Relaxed structures: Fm-3m BaSe(100) on P4/ncc Sr3SiO5(101)

4 cells of BaSe(100) on 1 of Sr3SiO5(101), with [001] along [010]; the film is strained by +4.4% and −3.1% in the plane and +0.1% along its normal. The learned potential PET-MAD placed the film on the substrate, for up to three pairs of terminations. DFT then relaxed up to 6 Å on each side of the interface, with the rest of the substrate held and the rest of the film rigid, and the same atoms of each slab alone.

The interface (24 Ba, 70 O, 24 Se, 14 Si and 42 Sr atoms), relaxed in r2SCAN+rVV10:
174
Lattice="6.9025 0 0 0 12.8065 0 0 0 51.2" pbc="T T F"
O 4.913 7.38 6.639
O 0.039 10.204 6.555
O 1.435 1.945 6.747
Sr 4.877 10.963 7.039
O 6.032 0.419 7.332
Sr 1.24 4.508 7.285
O 2.392 6.673 7.3
Sr 0.262 8.153 7.408
O 6.032 3.084 7.547
Si 3.61 7.797 7.511
O 3.035 9.324 7.521
Si 0.074 1.722 7.619
Sr 1.332 11.625 7.713
Sr 3.732 1.694 7.755
Sr 4.837 5.219 8.02
O 3.433 12.399 8.722
O 2.819 3.827 8.966
O 0.006 5.536 9.076
O 4.115 7.47 9.055
O 0.599 1.483 9.165
O 5.654 10.284 9.356
O 0.731 8.526 10.023
Sr 2.15 6.468 10.081
Sr 5.641 12.787 10.076
Sr 3.366 9.832 10.238
O 4.463 2.217 10.294
Si 6.835 9.906 10.407
O 0.984 11.162 10.369
Si 3.455 3.498 10.452
Sr 6.849 3.432 10.552
Sr 2.138 0.495 10.815
O 4.251 4.858 10.856
Sr 5.6 7.003 10.855
O 2.375 3.058 11.6
O 3.451 7.875 11.755
O 6.178 9.651 11.896
O 4.176 12.027 11.918
O 0 0.997 12.059
O 1.076 5.813 12.214
Sr 4.731 1.924 12.985
O 6.178 3.948 12.99
Sr 1.28 8.327 12.985
Sr 3.451 5.429 13.32
O 2.375 10.541 13.286
Si 0 5.366 13.36
O 5.826 6.595 13.435
Sr 0 11.706 13.401
Si 3.451 11.769 13.36
O 2.726 0.381 13.731
Sr 1.28 2.405 13.736
Sr 4.731 8.808 13.736
O 4.527 11.322 14.507
O 3.451 3.332 14.662
O 0.725 5.108 14.803
O 2.726 7.484 14.825
O 0 9.26 14.966
O 5.826 1.27 15.121
Sr 5.623 3.784 15.892
Sr 2.172 10.187 15.892
O 0.725 12.211 15.897
Sr 3.451 0.886 16.227
O 4.527 5.997 16.193
Si 0 0.823 16.267
O 1.076 2.051 16.342
Sr 0 7.163 16.308
Si 3.451 7.226 16.267
Sr 2.172 4.265 16.643
O 4.176 8.644 16.638
Sr 5.623 10.668 16.643
O 2.375 6.779 17.414
O 3.451 11.595 17.569
O 6.178 0.565 17.71
O 4.176 2.941 17.732
O 0 4.717 17.873
O 1.076 9.534 18.028
Sr 4.731 5.644 18.799
O 6.178 7.668 18.804
Sr 1.28 12.048 18.799
O 2.375 1.454 19.1
Sr 3.451 9.15 19.134
Sr 0 2.62 19.215
Si 3.451 2.683 19.174
Si 0 9.086 19.174
O 5.826 10.315 19.249
O 2.726 4.101 19.545
Sr 1.28 6.125 19.55
Sr 4.731 12.528 19.55
O 4.527 2.236 20.321
O 3.451 7.052 20.476
O 0.725 8.828 20.617
O 2.726 11.204 20.639
O 6.899 0.215 20.735
O 5.837 5 21.1
O 0.797 3.177 21.616
Sr 2.161 1.111 21.69
Sr 5.595 7.519 21.767
Sr 3.433 4.584 21.981
O 4.419 9.704 22.13
Sr 6.842 10.889 22.112
Si 3.399 10.986 22.11
Si 0.082 4.526 22.168
O 1.12 5.786 22.306
Sr 2.218 8.062 22.448
O 4.18 12.396 22.407
Sr 5.677 1.576 22.457
O 2.234 10.679 23.198
O 3.443 2.556 23.543
O 4.202 6.374 23.456
O 0.882 0.747 23.665
O 6.468 4.153 23.693
O 6.86 8.488 23.713
O 6.246 11.481 24.462
Sr 4.793 9.409 24.809
Si 0.05 0.062 24.91
Sr 1.459 2.905 24.857
Sr 0.315 6.432 24.876
O 2.549 7.765 24.885
Sr 3.472 12.803 24.925
Si 3.63 6.549 24.984
O 5.837 1.23 25.281
Sr 4.791 3.478 25.345
Sr 1.274 9.926 25.412
O 2.859 5.152 25.457
O 4.918 6.952 25.916
O 3.379 10.78 26.002
O 1.112 12.696 26.109
Se 3.209 1.786 27.746
Se 6.583 4.449 27.727
Ba 6.563 1.132 28.013
Ba 2.809 4.916 28.197
Ba 5.816 7.683 28.341
Se 6.192 10.764 28.254
Ba 2.832 11.2 28.279
Se 2.234 7.977 28.35
Ba 2.916 1.444 31.425
Se 6.365 1.378 31.391
Se 2.852 4.632 31.463
Ba 6.309 4.557 31.452
Ba 2.662 7.87 31.528
Ba 6.263 10.966 31.485
Se 6.082 7.729 31.555
Se 2.836 11.076 31.586
Se 2.815 1.401 34.785
Ba 6.266 1.401 34.785
Ba 2.815 4.602 34.785
Se 6.266 4.602 34.785
Se 2.815 7.804 34.785
Ba 6.266 7.804 34.785
Ba 2.815 11.005 34.785
Se 6.266 11.005 34.785
Ba 2.815 1.401 38.092
Se 6.266 1.401 38.092
Se 2.815 4.602 38.092
Ba 6.266 4.602 38.092
Ba 2.815 7.804 38.092
Se 6.266 7.804 38.092
Se 2.815 11.005 38.092
Ba 6.266 11.005 38.092
Se 2.811 1.405 41.4
Ba 6.275 1.403 41.406
Ba 2.823 4.605 41.406
Se 6.263 4.606 41.4
Se 2.811 7.808 41.4
Ba 6.275 7.807 41.406
Ba 2.823 11.008 41.406
Se 6.263 11.009 41.4
Ba 2.818 1.403 44.631
Ba 6.269 4.605 44.631
Ba 2.818 7.806 44.631
Ba 6.269 11.008 44.631
Se 6.268 1.404 44.655
Se 2.817 4.605 44.655
Se 6.268 7.807 44.655
Se 2.817 11.009 44.655

The strained slab of Fm-3m BaSe(100) alone (24 Ba and 24 Se atoms), relaxed in r2SCAN+rVV10:
48
Lattice="6.9025 0 0 0 12.8065 0 0 0 30.24" pbc="T T F"
Se 2.816 1.402 6.904
Ba 6.268 1.401 6.928
Ba 2.816 4.603 6.928
Se 6.267 4.603 6.904
Se 2.816 7.805 6.904
Ba 6.268 7.805 6.928
Ba 2.816 11.006 6.928
Se 6.267 11.007 6.904
Ba 2.815 1.401 10.152
Se 6.264 1.402 10.158
Se 2.813 4.604 10.158
Ba 6.266 4.603 10.152
Ba 2.815 7.805 10.152
Se 6.264 7.805 10.158
Se 2.813 11.007 10.158
Ba 6.266 11.006 10.152
Se 2.813 1.4 13.466
Ba 6.264 1.4 13.466
Ba 2.813 4.601 13.466
Se 6.264 4.601 13.466
Se 2.813 7.803 13.466
Ba 6.264 7.803 13.466
Ba 2.813 11.005 13.466
Se 6.264 11.005 13.466
Ba 2.813 1.4 16.773
Se 6.264 1.4 16.773
Se 2.813 4.601 16.773
Ba 6.264 4.601 16.773
Ba 2.813 7.803 16.773
Se 6.264 7.803 16.773
Se 2.813 11.005 16.773
Ba 6.264 11.005 16.773
Se 2.809 1.404 20.082
Ba 6.273 1.402 20.087
Ba 2.821 4.604 20.087
Se 6.261 4.605 20.082
Se 2.809 7.807 20.082
Ba 6.273 7.806 20.087
Ba 2.821 11.007 20.087
Se 6.261 11.008 20.082
Ba 2.816 1.402 23.312
Se 6.266 1.403 23.336
Se 2.815 4.604 23.336
Ba 6.267 4.604 23.312
Ba 2.816 7.805 23.312
Se 6.266 7.806 23.336
Se 2.815 11.008 23.336
Ba 6.267 11.007 23.312

The interface (24 Ba, 70 O, 24 Se, 14 Si and 42 Sr atoms), relaxed in r2SCAN+rVV10:
174
Lattice="6.9025 0 0 0 12.8065 0 0 0 51.84" pbc="T T F"
O 3.534 3.871 6.712
O 4.79 8.494 6.953
O 1.488 1.2 7.084
Sr 1.462 4.569 7.238
O 2.409 6.963 7.544
Sr 4.686 11.008 7.586
O 5.939 0.323 7.704
Sr 3.76 1.854 7.782
Si 0.165 1.524 7.947
O 6.424 3.02 7.929
Si 3.482 8.158 7.876
Sr 4.738 5.146 8.12
Sr 0.108 8.036 8.143
O 2.616 9.567 8.082
Sr 1.379 11.719 8.353
O 6.867 5.875 9.185
O 3.454 12.253 9.19
O 4.155 7.676 9.308
O 2.54 3.96 9.438
O 0.629 1.247 9.518
O 5.985 10.261 9.504
Sr 5.593 0.062 10.423
Sr 2.205 6.45 10.371
O 4.439 2.294 10.503
O 0.827 8.516 10.509
Sr 0.039 3.459 10.637
Sr 3.406 9.89 10.736
Si 3.406 3.544 10.755
Si 0.044 9.915 10.801
O 1.066 11.172 10.886
Sr 2.171 0.564 11.216
O 4.243 4.891 11.158
Sr 5.581 6.952 11.163
O 2.375 3.058 11.927
O 3.451 7.875 12.082
O 6.178 9.651 12.223
O 4.176 12.027 12.245
O 0 0.997 12.386
O 1.076 5.813 12.541
Sr 4.731 1.924 13.312
O 6.178 3.948 13.318
Sr 1.28 8.327 13.312
Sr 3.451 5.429 13.647
O 2.375 10.541 13.613
Si 0 5.366 13.688
Sr 0 11.706 13.728
Si 3.451 11.769 13.688
O 5.826 6.595 13.762
O 2.726 0.381 14.058
Sr 1.28 2.405 14.063
Sr 4.731 8.808 14.063
O 4.527 11.322 14.834
O 3.451 3.332 14.989
O 0.725 5.108 15.13
O 2.726 7.484 15.152
O 0 9.26 15.293
O 5.826 1.27 15.448
Sr 5.623 3.784 16.219
Sr 2.172 10.187 16.219
O 0.725 12.211 16.224
O 4.527 5.997 16.52
Si 0 0.823 16.595
Sr 3.451 0.886 16.554
Sr 0 7.163 16.635
Si 3.451 7.226 16.595
O 1.076 2.051 16.669
Sr 2.172 4.265 16.971
O 4.176 8.644 16.965
Sr 5.623 10.668 16.971
O 2.375 6.779 17.741
O 3.451 11.595 17.896
O 6.178 0.565 18.037
O 4.176 2.941 18.059
O 0 4.717 18.2
O 1.076 9.534 18.355
Sr 4.731 5.644 19.126
O 6.178 7.668 19.131
Sr 1.28 12.048 19.126
O 2.375 1.454 19.427
Sr 0 2.62 19.542
Si 3.451 2.683 19.502
Si 0 9.086 19.502
Sr 3.451 9.15 19.461
O 5.826 10.315 19.576
O 2.726 4.101 19.872
Sr 1.28 6.125 19.878
Sr 4.731 12.528 19.878
O 4.527 2.236 20.648
O 3.451 7.052 20.803
O 0.725 8.828 20.945
O 2.726 11.204 20.966
O 0.017 0.193 21.079
O 5.967 4.987 21.177
O 0.877 3.156 22.047
Sr 5.652 7.495 21.958
Sr 2.135 1.069 22.067
O 4.475 9.683 22.338
Si 0.03 4.504 22.407
Sr 6.84 10.911 22.43
Si 3.47 10.963 22.4
Sr 3.516 4.542 22.455
O 1.05 5.758 22.685
Sr 2.215 8 22.712
O 4.237 12.373 22.669
Sr 5.653 1.58 22.829
O 4.182 6.65 23.581
O 6.033 4.098 23.704
O 2.454 10.649 23.656
O 3.495 2.195 24.029
O 6.845 8.544 23.966
O 0.739 0.637 24.128
O 6.033 11.376 24.779
Sr 4.797 9.257 24.909
Sr 1.387 2.942 25.055
Si 3.63 6.498 25.109
O 2.92 5.044 25.229
O 2.574 7.749 25.235
Sr 3.476 12.751 25.176
Sr 0.333 6.317 25.272
Si 6.858 12.671 25.371
Sr 1.198 9.696 25.604
Sr 4.909 3.608 25.865
O 5.775 0.959 25.973
O 4.888 6.807 26.091
O 1.148 12.055 26.304
O 0.174 4.291 26.477
Se 4.453 10.795 27.938
Se 0.981 7.91 28.408
Ba 4.527 7.551 28.553
Ba 5.073 1.208 28.701
Se 1.717 1.454 28.723
Ba 1.114 4.573 28.681
Ba 1.303 11.162 28.756
Se 4.523 4.344 28.876
Ba 1.185 7.729 31.892
Se 4.641 7.725 31.915
Se 4.863 1.242 31.966
Ba 1.385 1.384 31.97
Ba 4.677 4.495 32.009
Ba 4.697 10.888 31.999
Se 1.242 10.952 31.983
Se 1.187 4.563 32.053
Se 1.258 1.318 35.271
Ba 4.709 1.318 35.271
Ba 1.258 4.519 35.271
Se 4.709 4.519 35.271
Se 1.258 7.721 35.271
Ba 4.709 7.721 35.271
Ba 1.258 10.923 35.271
Se 4.709 10.923 35.271
Ba 1.258 1.318 38.579
Se 4.709 1.318 38.579
Se 1.258 4.519 38.579
Ba 4.709 4.519 38.579
Ba 1.258 7.721 38.579
Se 4.709 7.721 38.579
Se 1.258 10.923 38.579
Ba 4.709 10.923 38.579
Se 1.254 1.322 41.887
Ba 4.717 1.321 41.893
Ba 1.266 4.522 41.893
Se 4.705 4.523 41.887
Se 1.254 7.725 41.887
Ba 4.717 7.724 41.893
Ba 1.266 10.925 41.893
Se 4.705 10.927 41.887
Ba 1.26 1.32 45.118
Se 4.711 1.321 45.141
Se 1.26 4.523 45.141
Ba 4.712 4.522 45.118
Ba 1.26 7.724 45.118
Se 4.711 7.724 45.141
Se 1.26 10.926 45.141
Ba 4.712 10.925 45.118
